Relaxed structures from a DFT study of dicobalt hexacarbonyl tert-butylacetylene adsorbed on 4H-SiC(0001), with one OH on each top Si atom

They can include metastable forms and reference structures, such as a clean host or a free molecule. Learned potentials proposed many of the starting structures, and made any amorphous part.

A slab (C100Co2H54O28Si88), relaxed in r2SCAN+rVV10 with the first 66 atoms held:
272
Lattice="14.0911 0 0 -4.026 12.7843 0 0 0 35" pbc="T T F"
H 0 0 5
H 3.02 0.581 5
H 6.039 1.162 5
H 9.059 1.743 5
H 12.078 2.324 5
H 1.007 2.905 5
H 4.026 3.486 5
H 7.046 4.067 5
H 10.065 4.649 5
H -1.006 5.23 5
H 2.013 5.811 5
H 5.033 6.392 5
H 8.052 6.973 5
H 11.072 7.554 5
H 0 8.135 5
H 3.02 8.716 5
H 6.039 9.297 5
H 9.059 9.879 5
H -2.013 10.46 5
H 1.007 11.041 5
H 4.026 11.622 5
H 7.046 12.203 5
C 0 0 6.098
C 3.019 0.581 6.098
C 6.039 1.162 6.098
C 9.059 1.743 6.098
C 12.078 2.324 6.098
C 1.006 2.906 6.098
C 4.026 3.487 6.098
C 7.045 4.068 6.098
C 10.065 4.649 6.098
C -1.006 5.23 6.098
C 2.013 5.811 6.098
C 5.032 6.392 6.098
C 8.052 6.973 6.098
C 11.072 7.554 6.098
C 0 8.136 6.098
C 3.019 8.717 6.098
C 6.039 9.298 6.098
C 9.059 9.879 6.098
C -2.013 10.46 6.098
C 1.006 11.041 6.098
C 4.026 11.622 6.098
C 7.045 12.203 6.098
Si 9.394 0 6.729
Si 12.414 0.581 6.729
Si 1.342 1.162 6.729
Si 4.362 1.743 6.729
Si 7.381 2.324 6.729
Si 10.4 2.906 6.729
Si -0.671 3.487 6.729
Si 2.349 4.068 6.729
Si 5.368 4.649 6.729
Si 8.387 5.23 6.729
Si 11.407 5.811 6.729
Si 0.336 6.392 6.729
Si 3.355 6.973 6.729
Si 6.375 7.554 6.729
Si 9.394 8.136 6.729
Si -1.677 8.717 6.729
Si 1.342 9.298 6.729
Si 4.362 9.879 6.729
Si 7.381 10.46 6.729
Si 10.4 11.041 6.729
Si -0.671 11.622 6.729
Si 2.349 12.203 6.729
C 9.395 -0.001 8.617
C 12.413 0.582 8.617
C 1.343 1.161 8.617
C 4.36 1.744 8.617
C 7.382 2.323 8.616
C 10.4 2.906 8.616
C -0.67 3.486 8.617
C 2.348 4.069 8.617
C 5.369 4.648 8.617
C 8.387 5.23 8.616
C 11.408 5.81 8.617
C 0.335 6.393 8.617
C 3.356 6.972 8.617
C 6.374 7.555 8.617
C 9.395 8.135 8.617
C -1.678 8.717 8.617
C 1.343 9.297 8.617
C 4.361 9.879 8.617
C 7.382 10.459 8.617
C 10.4 11.041 8.617
C -0.67 11.621 8.617
C 2.348 12.204 8.617
Si -0.001 0.001 9.246
Si 3.02 0.58 9.246
Si 6.037 1.163 9.244
Si 9.06 1.742 9.244
Si 12.077 2.325 9.245
Si 1.007 2.904 9.245
Si 4.024 3.488 9.246
Si 7.046 4.066 9.245
Si 10.064 4.65 9.245
Si -1.006 5.229 9.245
Si 2.012 5.812 9.247
Si 5.033 6.391 9.246
Si 8.051 6.974 9.245
Si 11.073 7.553 9.245
Si -0.001 8.136 9.246
Si 3.02 8.715 9.246
Si 6.038 9.298 9.245
Si 9.06 9.877 9.245
Si -2.014 10.46 9.247
Si 1.007 11.039 9.246
Si 4.025 11.622 9.245
Si 7.047 12.202 9.245
C -0.002 0.002 11.129
C 3.023 0.577 11.129
C 6.036 1.165 11.126
C 9.063 1.74 11.126
C 12.076 2.326 11.128
C 1.01 2.901 11.128
C 4.023 3.49 11.13
C 7.049 4.064 11.128
C 10.063 4.651 11.127
C -1.004 5.226 11.127
C 2.011 5.813 11.13
C 5.035 6.388 11.129
C 8.05 6.975 11.128
C 11.075 7.551 11.128
C -0.002 8.138 11.13
C 3.023 8.712 11.13
C 6.037 9.299 11.129
C 9.063 9.875 11.128
C -2.014 10.462 11.131
C 1.01 11.036 11.13
C 4.024 11.624 11.129
C 7.05 12.199 11.128
Si 7.712 0.587 11.758
Si 10.741 1.157 11.763
Si -0.339 1.746 11.764
Si 2.688 2.319 11.765
Si 5.699 2.909 11.764
Si 8.727 3.482 11.763
Si 11.739 4.071 11.763
Si 0.674 4.642 11.763
Si 3.687 5.234 11.768
Si 6.714 5.805 11.763
Si 9.727 6.395 11.763
Si -1.338 6.967 11.765
Si 1.673 7.557 11.767
Si 4.701 8.13 11.765
Si 7.715 8.719 11.762
Si 10.741 9.292 11.765
Si -0.338 9.882 11.768
Si 2.688 10.453 11.765
Si 5.701 11.045 11.762
Si 8.728 11.616 11.764
Si -2.352 12.206 11.766
Si 0.675 12.779 11.764
C 7.702 0.593 13.645
C 10.742 1.145 13.656
C -0.35 1.749 13.655
C 2.691 2.308 13.657
C 5.689 2.914 13.655
C 8.73 3.471 13.655
C 11.728 4.074 13.653
C 0.676 4.63 13.652
C 3.677 5.239 13.662
C 6.716 5.794 13.653
C 9.717 6.398 13.653
C -1.335 6.955 13.655
C 1.663 7.561 13.659
C 4.705 8.119 13.658
C 7.706 8.722 13.652
C 10.744 9.28 13.658
C -0.348 9.885 13.662
C 2.692 10.441 13.659
C 5.691 11.048 13.654
C 8.73 11.604 13.655
C -2.362 12.21 13.658
C 0.678 12.768 13.654
Si 4.006 11.634 14.249
Si 14.07 0.005 14.265
Si 3.024 0.558 14.267
Si 6.017 1.169 14.261
Si 9.061 1.721 14.259
Si 12.057 2.33 14.265
Si 1.009 2.882 14.265
Si 4.005 3.492 14.268
Si 7.049 4.045 14.265
Si 10.045 4.654 14.264
Si -1.003 5.205 14.264
Si 1.988 5.814 14.267
Si 5.04 6.37 14.269
Si 8.034 6.976 14.26
Si 11.076 7.529 14.266
Si -0.021 8.139 14.271
Si 3.025 8.691 14.269
Si 6.024 9.302 14.257
Si 9.064 9.854 14.266
Si -2.033 10.464 14.269
Si 1.012 11.02 14.268
Si 7.051 12.18 14.263
O 2.997 0.431 15.915
O 5.891 1.144 15.908
O 9.024 1.589 15.91
O 11.925 2.318 15.913
O 0.974 2.752 15.912
O 3.881 3.474 15.916
O 7.013 3.926 15.913
O 9.919 4.64 15.912
O -1.038 5.074 15.911
O 1.841 5.767 15.909
O 5.023 6.272 15.923
O 7.9 6.94 15.904
O 11.043 7.404 15.913
O -0.16 8.099 15.915
O 3.002 8.56 15.919
O 5.924 9.294 15.909
O 9.029 9.735 15.915
O -2.164 10.448 15.916
O 0.989 10.902 15.916
O 3.883 11.677 15.898
O 7.032 12.054 15.916
O 9.912 12.78 15.915
H 3.837 0.686 16.328
H 0.217 0.793 16.325
H 6.256 1.929 16.344
H 9.859 1.85 16.329
H 1.805 3.022 16.333
H 12.292 3.118 16.323
H 7.845 4.197 16.332
H 4.252 4.264 16.338
H -0.199 5.328 16.327
H 10.288 5.436 16.326
H 5.89 6.471 16.314
H -2.205 7.646 16.328
H 3.877 8.628 16.328
H 9.873 9.976 16.328
H 6.354 10.067 16.308
H -1.779 11.233 16.337
H 1.826 11.168 16.327
H 7.88 12.309 16.314
H 4.211 12.513 16.271
H 2.187 6.541 16.378
H 8.263 7.717 16.355
H 0.207 8.864 16.382
H 4.328 10.345 17.428
H 5.916 12.719 18.275
C 4.313 10.214 18.497
H 7.372 10.622 18.548
O 2.514 6.78 18.675
O 6.821 7.457 18.652
O 0.568 9.385 18.681
O 6.37 0.582 18.978
C 3.265 7.536 19.092
C 5.889 7.967 19.08
C 1.495 9.881 19.132
C 2.596 12.302 19.315
C 9.961 0.061 19.36
H 10.82 0.686 19.618
C 4.913 10.626 19.62
C 7.369 10.817 19.623
H 9.058 0.588 19.67
Co 4.443 8.713 19.717
Co 2.949 10.66 19.805
H 8.209 11.476 19.852
H 7.525 9.873 20.149
C 6.058 11.486 20.066
C 4.624 8.392 21.463
C 2.731 10.761 21.572
C 6.065 11.682 21.58
H 5.156 12.186 21.912
H 6.919 12.295 21.875
H 6.136 10.725 22.101
O 4.748 8.193 22.58
O 2.602 10.821 22.706

A slab (C100Co2H54O28Si88), relaxed in r2SCAN+rVV10 with the first 66 atoms held:
272
Lattice="14.0911 0 0 -4.026 12.7843 0 0 0 35" pbc="T T F"
H 0 0 5
H 3.02 0.581 5
H 6.039 1.162 5
H 9.059 1.743 5
H 12.078 2.324 5
H 1.007 2.905 5
H 4.026 3.486 5
H 7.046 4.067 5
H 10.065 4.649 5
H -1.006 5.23 5
H 2.013 5.811 5
H 5.033 6.392 5
H 8.052 6.973 5
H 11.072 7.554 5
H 0 8.135 5
H 3.02 8.716 5
H 6.039 9.297 5
H 9.059 9.879 5
H -2.013 10.46 5
H 1.007 11.041 5
H 4.026 11.622 5
H 7.046 12.203 5
C 0 0 6.098
C 3.019 0.581 6.098
C 6.039 1.162 6.098
C 9.059 1.743 6.098
C 12.078 2.324 6.098
C 1.006 2.906 6.098
C 4.026 3.487 6.098
C 7.045 4.068 6.098
C 10.065 4.649 6.098
C -1.006 5.23 6.098
C 2.013 5.811 6.098
C 5.032 6.392 6.098
C 8.052 6.973 6.098
C 11.072 7.554 6.098
C 0 8.136 6.098
C 3.019 8.717 6.098
C 6.039 9.298 6.098
C 9.059 9.879 6.098
C -2.013 10.46 6.098
C 1.006 11.041 6.098
C 4.026 11.622 6.098
C 7.045 12.203 6.098
Si 9.394 0 6.729
Si 12.414 0.581 6.729
Si 1.342 1.162 6.729
Si 4.362 1.743 6.729
Si 7.381 2.324 6.729
Si 10.4 2.906 6.729
Si -0.671 3.487 6.729
Si 2.349 4.068 6.729
Si 5.368 4.649 6.729
Si 8.387 5.23 6.729
Si 11.407 5.811 6.729
Si 0.336 6.392 6.729
Si 3.355 6.973 6.729
Si 6.375 7.554 6.729
Si 9.394 8.136 6.729
Si -1.677 8.717 6.729
Si 1.342 9.298 6.729
Si 4.362 9.879 6.729
Si 7.381 10.46 6.729
Si 10.4 11.041 6.729
Si -0.671 11.622 6.729
Si 2.349 12.203 6.729
C 9.396 -0.001 8.617
C 12.413 0.582 8.617
C 1.343 1.161 8.617
C 4.361 1.744 8.617
C 7.382 2.323 8.617
C 10.4 2.906 8.617
C -0.671 3.486 8.617
C 2.348 4.068 8.617
C 5.369 4.648 8.617
C 8.387 5.231 8.617
C 11.408 5.811 8.617
C 0.335 6.393 8.617
C 3.356 6.972 8.616
C 6.374 7.555 8.617
C 9.395 8.135 8.617
C -1.678 8.718 8.617
C 1.343 9.297 8.617
C 4.361 9.88 8.616
C 7.382 10.459 8.617
C 10.4 11.042 8.617
C -0.671 11.621 8.617
C 2.348 12.204 8.617
Si -0.001 0.001 9.246
Si 3.02 0.58 9.245
Si 6.038 1.163 9.245
Si 9.06 1.742 9.246
Si 12.077 2.326 9.246
Si 1.007 2.905 9.246
Si 4.025 3.488 9.245
Si 7.047 4.066 9.245
Si 10.064 4.65 9.246
Si -1.006 5.229 9.247
Si 2.012 5.812 9.245
Si 5.034 6.391 9.245
Si 8.051 6.974 9.246
Si 11.072 7.553 9.247
Si -0.002 8.136 9.246
Si 3.021 8.714 9.244
Si 6.038 9.299 9.245
Si 9.06 9.878 9.247
Si -2.015 10.461 9.246
Si 1.007 11.039 9.245
Si 4.026 11.623 9.244
Si 7.047 12.202 9.246
C -0.001 0.002 11.13
C 3.023 0.578 11.129
C 6.038 1.165 11.128
C 9.062 1.74 11.129
C 12.076 2.327 11.129
C 1.009 2.902 11.129
C 4.024 3.49 11.128
C 7.049 4.064 11.129
C 10.063 4.651 11.129
C -1.004 5.227 11.13
C 2.011 5.814 11.128
C 5.036 6.388 11.128
C 8.05 6.975 11.128
C 11.075 7.551 11.13
C -0.003 8.138 11.13
C 3.024 8.711 11.126
C 6.037 9.3 11.128
C 9.062 9.875 11.13
C -2.016 10.463 11.13
C 1.01 11.037 11.128
C 4.026 11.626 11.127
C 7.05 12.2 11.13
Si 7.713 0.585 11.764
Si 10.741 1.157 11.765
Si -0.34 1.747 11.764
Si 2.688 2.321 11.762
Si 5.7 2.91 11.764
Si 8.727 3.481 11.765
Si 11.739 4.072 11.766
Si 0.675 4.645 11.765
Si 3.687 5.234 11.764
Si 6.714 5.805 11.764
Si 9.726 6.396 11.765
Si -1.339 6.969 11.768
Si 1.674 7.558 11.763
Si 4.702 8.13 11.763
Si 7.712 8.719 11.763
Si 10.74 9.292 11.767
Si -0.34 9.882 11.765
Si 2.691 10.453 11.757
Si 5.702 11.045 11.764
Si 8.728 11.617 11.768
Si -2.352 12.207 11.765
Si 0.676 12.78 11.762
C 2.697 10.441 13.644
C 7.703 0.588 13.656
C 10.743 1.146 13.657
C -0.35 1.751 13.655
C 2.69 2.311 13.653
C 5.689 2.913 13.655
C 8.73 3.469 13.656
C 11.728 4.076 13.658
C 0.677 4.635 13.656
C 3.676 5.238 13.656
C 6.716 5.793 13.655
C 9.715 6.399 13.655
C -1.336 6.959 13.661
C 1.664 7.562 13.652
C 4.705 8.118 13.654
C 7.702 8.723 13.652
C 10.743 9.281 13.66
C -0.35 9.888 13.658
C 5.692 11.048 13.657
C 8.732 11.606 13.662
C -2.361 12.212 13.659
C 0.679 12.769 13.654
Si 1.019 11.017 14.247
Si 14.072 0.008 14.27
Si 3.024 0.564 14.258
Si 6.019 1.169 14.264
Si 9.063 1.72 14.266
Si 12.057 2.331 14.266
Si 1.008 2.886 14.262
Si 4.005 3.494 14.265
Si 7.049 4.045 14.265
Si 10.043 4.655 14.267
Si -1.004 5.208 14.269
Si 1.992 5.818 14.266
Si 5.036 6.369 14.265
Si 8.03 6.978 14.265
Si 11.074 7.531 14.271
Si -0.018 8.142 14.267
Si 3.025 8.692 14.26
Si 6.019 9.301 14.265
Si 9.06 9.853 14.267
Si -2.035 10.467 14.27
Si 4.007 11.626 14.259
Si 7.051 12.181 14.268
O 13.97 0.004 15.923
O 3.004 0.462 15.91
O 5.891 1.168 15.916
O 9.031 1.592 15.915
O 11.932 2.313 15.915
O 0.956 2.758 15.907
O 3.882 3.478 15.915
O 7.019 3.916 15.914
O 9.912 4.641 15.915
O -1.04 5.084 15.916
O 1.865 5.808 15.914
O 5.004 6.244 15.913
O 7.897 6.964 15.912
O 11.015 7.4 15.916
O -0.135 8.138 15.915
O 2.982 8.569 15.907
O 5.887 9.284 15.912
O 8.993 9.715 15.91
O -2.166 10.462 15.92
O 1.046 10.887 15.895
O 3.868 11.608 15.91
O 7.017 12.06 15.917
H 0.201 0.832 16.318
H 3.832 0.776 16.308
H 9.873 1.841 16.328
H 6.262 1.973 16.314
H 12.307 3.104 16.332
H 7.86 4.172 16.325
H 4.244 4.279 16.327
H -0.208 5.348 16.338
H 10.276 5.439 16.33
H 5.842 6.505 16.328
H 2.233 6.606 16.326
H 8.27 7.758 16.328
H 3.812 8.817 16.342
H 0.249 8.929 16.324
H 6.28 10.062 16.335
H 1.921 11.09 16.267
H -1.962 11.315 16.332
H 7.856 12.308 16.335
H 4.244 12.398 16.329
H 1.776 3.009 16.355
H -2.264 7.651 16.381
H 9.809 9.946 16.377
H -0.185 11.496 17.431
H 2.392 12.715 18.271
C -0.313 11.49 18.501
H 4.557 1.672 18.58
O 1.344 1.571 18.651
O -1.684 7.9 18.681
O 10.119 10.207 18.684
O 2.515 9.068 18.957
C 1.718 0.581 19.085
C -1.055 8.743 19.129
C -3.113 10.836 19.103
C 1.501 9.476 19.298
C 2.53 12.704 19.355
H 7.301 0.676 19.614
C 0.187 12.014 19.626
C 4.761 1.631 19.654
H 2.922 11.731 19.653
Co -1.775 11.829 19.727
Co -0.067 10.066 19.799
H 5.538 2.364 19.882
C 5.234 0.231 20.077
H 3.854 1.918 20.188
C -2.058 12.052 21.473
C 5.443 0.192 21.588
C 0.012 9.827 21.565
H 6.167 0.952 21.886
H 1.797 12.003 21.904
H 4.51 0.384 22.121
O -2.231 12.201 22.592
O 0.061 9.682 22.697

A slab (C100Co2H54O28Si88), relaxed in r2SCAN+rVV10 with the first 66 atoms held:
272
Lattice="14.0911 0 0 -4.026 12.7843 0 0 0 35" pbc="T T F"
H 0 0 5
H 3.02 0.581 5
H 6.039 1.162 5
H 9.059 1.743 5
H 12.078 2.324 5
H 1.007 2.905 5
H 4.026 3.486 5
H 7.046 4.067 5
H 10.065 4.649 5
H -1.006 5.23 5
H 2.013 5.811 5
H 5.033 6.392 5
H 8.052 6.973 5
H 11.072 7.554 5
H 0 8.135 5
H 3.02 8.716 5
H 6.039 9.297 5
H 9.059 9.879 5
H -2.013 10.46 5
H 1.007 11.041 5
H 4.026 11.622 5
H 7.046 12.203 5
C 0 0 6.098
C 3.019 0.581 6.098
C 6.039 1.162 6.098
C 9.059 1.743 6.098
C 12.078 2.324 6.098
C 1.006 2.906 6.098
C 4.026 3.487 6.098
C 7.045 4.068 6.098
C 10.065 4.649 6.098
C -1.006 5.23 6.098
C 2.013 5.811 6.098
C 5.032 6.392 6.098
C 8.052 6.973 6.098
C 11.072 7.554 6.098
C 0 8.136 6.098
C 3.019 8.717 6.098
C 6.039 9.298 6.098
C 9.059 9.879 6.098
C -2.013 10.46 6.098
C 1.006 11.041 6.098
C 4.026 11.622 6.098
C 7.045 12.203 6.098
Si 9.394 0 6.729
Si 12.414 0.581 6.729
Si 1.342 1.162 6.729
Si 4.362 1.743 6.729
Si 7.381 2.324 6.729
Si 10.4 2.906 6.729
Si -0.671 3.487 6.729
Si 2.349 4.068 6.729
Si 5.368 4.649 6.729
Si 8.387 5.23 6.729
Si 11.407 5.811 6.729
Si 0.336 6.392 6.729
Si 3.355 6.973 6.729
Si 6.375 7.554 6.729
Si 9.394 8.136 6.729
Si -1.677 8.717 6.729
Si 1.342 9.298 6.729
Si 4.362 9.879 6.729
Si 7.381 10.46 6.729
Si 10.4 11.041 6.729
Si -0.671 11.622 6.729
Si 2.349 12.203 6.729
C 9.396 0 8.617
C 12.413 0.582 8.617
C 1.343 1.161 8.617
C 4.361 1.744 8.617
C 7.382 2.324 8.617
C 10.4 2.906 8.617
C -0.671 3.486 8.617
C 2.348 4.068 8.617
C 5.369 4.648 8.617
C 8.387 5.231 8.617
C 11.408 5.81 8.617
C 0.335 6.392 8.617
C 3.356 6.972 8.616
C 6.374 7.555 8.617
C 9.395 8.135 8.617
C -1.678 8.717 8.617
C 1.343 9.297 8.616
C 4.361 9.88 8.617
C 7.382 10.459 8.617
C 10.4 11.042 8.617
C -0.67 11.621 8.616
C 2.348 12.204 8.617
Si -0.001 0.001 9.245
Si 3.02 0.58 9.245
Si 6.038 1.163 9.245
Si 9.06 1.742 9.246
Si 12.077 2.325 9.246
Si 1.007 2.904 9.245
Si 4.026 3.488 9.245
Si 7.047 4.066 9.246
Si 10.064 4.65 9.246
Si -1.006 5.229 9.245
Si 2.013 5.811 9.245
Si 5.034 6.39 9.246
Si 8.051 6.974 9.246
Si 11.072 7.553 9.245
Si -0.001 8.136 9.245
Si 3.021 8.714 9.244
Si 6.038 9.299 9.246
Si 9.059 9.878 9.246
Si -2.014 10.46 9.245
Si 1.007 11.039 9.244
Si 4.026 11.623 9.245
Si 7.047 12.202 9.246
C 14.089 0.002 11.129
C 3.023 0.578 11.127
C 6.038 1.165 11.129
C 9.062 1.739 11.13
C 12.076 2.327 11.129
C 1.009 2.902 11.128
C 4.025 3.489 11.128
C 7.049 4.063 11.13
C 10.063 4.651 11.13
C -1.004 5.226 11.129
C 2.012 5.813 11.128
C 5.037 6.388 11.129
C 8.05 6.976 11.13
C 11.075 7.55 11.129
C -0.002 8.137 11.128
C 3.024 8.711 11.126
C 6.038 9.3 11.129
C 9.062 9.875 11.13
C -2.015 10.462 11.128
C 1.01 11.037 11.127
C 4.026 11.625 11.127
C 7.05 12.2 11.13
Si 7.713 0.584 11.765
Si 10.74 1.157 11.766
Si -0.34 1.747 11.764
Si 2.688 2.321 11.761
Si 5.7 2.909 11.766
Si 8.727 3.481 11.766
Si 11.739 4.071 11.766
Si 0.675 4.645 11.763
Si 3.688 5.233 11.766
Si 6.715 5.805 11.765
Si 9.726 6.396 11.765
Si -1.338 6.968 11.764
Si 1.675 7.557 11.763
Si 4.702 8.129 11.764
Si 7.713 8.72 11.765
Si 10.74 9.291 11.764
Si -0.34 9.881 11.761
Si 2.692 10.453 11.757
Si 5.701 11.045 11.765
Si 8.728 11.617 11.767
Si -2.352 12.207 11.762
Si 0.676 12.779 11.761
C 2.696 10.441 13.642
C 7.702 0.588 13.658
C 10.743 1.145 13.658
C -0.35 1.751 13.655
C 2.69 2.311 13.65
C 5.689 2.911 13.658
C 8.73 3.469 13.658
C 11.729 4.075 13.658
C 0.678 4.635 13.653
C 3.677 5.237 13.658
C 6.718 5.794 13.657
C 9.716 6.4 13.658
C -1.335 6.957 13.655
C 1.665 7.561 13.654
C 4.706 8.118 13.655
C 7.703 8.724 13.656
C 10.744 9.281 13.656
C -0.35 9.885 13.655
C 5.691 11.049 13.657
C 8.732 11.606 13.66
C -2.362 12.211 13.653
C 0.677 12.767 13.653
Si 1.017 11.015 14.245
Si 14.072 0.009 14.269
Si 3.022 0.563 14.253
Si 6.018 1.166 14.27
Si 9.062 1.72 14.269
Si 12.058 2.33 14.267
Si 1.009 2.886 14.26
Si 4.005 3.491 14.266
Si 7.05 4.044 14.268
Si 10.044 4.654 14.268
Si -1.002 5.207 14.266
Si 1.993 5.816 14.267
Si 5.038 6.368 14.268
Si 8.031 6.978 14.266
Si 11.077 7.531 14.266
Si -0.019 8.139 14.263
Si 3.026 8.693 14.26
Si 6.019 9.303 14.266
Si 9.063 9.855 14.267
Si -2.034 10.467 14.26
Si 4.005 11.626 14.263
Si 7.05 12.181 14.268
O 2.984 0.456 15.904
O 5.88 1.14 15.917
O 9.02 1.592 15.915
O 11.935 2.31 15.915
O 0.964 2.769 15.905
O 3.872 3.459 15.915
O 7.01 3.92 15.914
O 9.917 4.641 15.915
O -1.031 5.091 15.914
O 1.861 5.799 15.914
O 5.007 6.247 15.915
O 7.906 6.97 15.915
O 11.054 7.413 15.916
O -0.149 8.121 15.912
O 2.989 8.571 15.907
O 5.893 9.292 15.915
O 9.036 9.725 15.916
O -2.166 10.477 15.913
O 1.033 10.873 15.892
O 3.861 11.596 15.911
O 7.017 12.052 15.916
O 9.938 12.778 15.92
H 0.207 0.805 16.337
H 3.794 0.788 16.324
H 9.851 1.845 16.345
H 1.789 3.035 16.338
H 12.32 3.093 16.337
H 7.844 4.166 16.341
H -0.186 5.336 16.324
H 10.285 5.437 16.33
H 5.848 6.495 16.33
H 2.236 6.586 16.34
H -2.18 7.618 16.322
H 8.264 7.773 16.323
H 3.829 8.808 16.33
H 0.279 8.88 16.338
H 9.887 9.949 16.324
H 6.253 10.094 16.325
H 1.895 11.109 16.275
H -1.928 11.334 16.299
H 7.851 12.31 16.337
H 6.265 1.914 16.357
H 4.283 4.221 16.35
H 4.209 12.386 16.354
H -0.123 11.622 17.426
H -1.659 9.153 18.129
H -3.233 11.143 18.522
C -0.177 11.698 18.498
O 1.14 1.444 18.644
O 5.396 2.45 18.766
O 3.496 12.752 18.78
O 1.966 8.669 18.942
C 2.102 1.014 19.091
C 4.695 1.639 19.163
C -1.67 8.957 19.204
C 2.595 12.191 19.208
C 1.645 9.705 19.308
H -2.491 8.27 19.423
H -0.738 8.466 19.483
C -3.219 10.879 19.582
C -0.776 11.214 19.592
Co 3.588 0.37 19.749
H 10.074 10.157 19.767
Co 1.179 11.306 19.832
C -1.87 10.265 19.987
H -3.432 11.778 20.164
C 3.351 0.638 21.496
C -1.86 9.984 21.488
C 1.361 11.174 21.602
H -2.686 9.32 21.751
H -0.929 9.501 21.787
H -1.969 10.906 22.062
O 3.189 0.798 22.616
O 1.467 11.09 22.736
